Relaxed crystal structures

GaSiSe (R-3m), relaxed in r2SCAN:
{"group": "R-3m", "cell": {"a": 3.814, "c": 34.199}, "sites": [["Ga", "6c", 0, 0, 0.2483], ["Si", "6c", 0, 0, 0.1782], ["Se", "6c", 0, 0, 0.3855]]}

SrHgSiSe4 (Ama2), relaxed in r2SCAN:
{"group": "Ama2", "cell": {"a": 10.882, "b": 10.77, "c": 6.662}, "sites": [["Sr", "4a", 0, 0, 0], ["Hg", "4b", 0.25, 0.1648, 0.4378], ["Si", "4b", 0.25, 0.2811, 0.9848], ["Se", "4b", 0.25, 0.0967, 0.8069], ["Se", "4b", 0.25, 0.4314, 0.7488], ["Se", "8c", 0.0808, 0.273, 0.1885]]}

Rb2CdSiSe4 (I-42m), relaxed in r2SCAN:
{"group": "I-42m", "cell": {"a": 8.311, "c": 6.84}, "sites": [["Rb", "4c", 0, 0.5, 0], ["Cd", "2a", 0, 0, 0], ["Si", "2b", 0, 0, 0.5], ["Se", "8i", 0.1541, 0.1541, 0.2912]]}

InSiSe3 (P-31m), relaxed in r2SCAN:
{"group": "P-31m", "cell": {"a": 6.549, "c": 7.063}, "sites": [["In", "2c", "1/3", "2/3", 0], ["Si", "2e", 0, 0, 0.1613], ["Se", "6k", 0.3351, 0, 0.2505]]}

Cu2CdSiSe3S (Pmn21), relaxed in r2SCAN:
{"group": "Pmn2_1", "cell": {"a": 7.939, "b": 6.662, "c": 6.506}, "sites": [["Cu", "4b", 0.2646, 0.3126, 0], ["Cd", "2a", 0, 0.8449, 1.012], ["Si", "2a", 0, 0.1693, 0.4958], ["Se", "2a", 0, 0.2073, 0.8472], ["S", "2a", 0, 0.8582, 0.4061], ["Se", "4b", 0.2276, 0.3416, 0.3682]]}

InSiSe3 (R-3), relaxed in r2SCAN:
{"group": "R-3", "cell": {"a": 6.55, "c": 21.163}, "sites": [["In", "6c", 0, 0, 0.3333], ["Si", "6c", 0, 0, 0.0539], ["Se", "18f", 0.3353, 0.0002, 0.0835]]}

GaSiSe (R-3m), relaxed in PBEsol:
{"group": "R-3m", "cell": {"a": 3.797, "c": 33.617}, "sites": [["Ga", "6c", 0, 0, 0.2496], ["Si", "6c", 0, 0, 0.1785], ["Se", "6c", 0, 0, 0.3831]]}
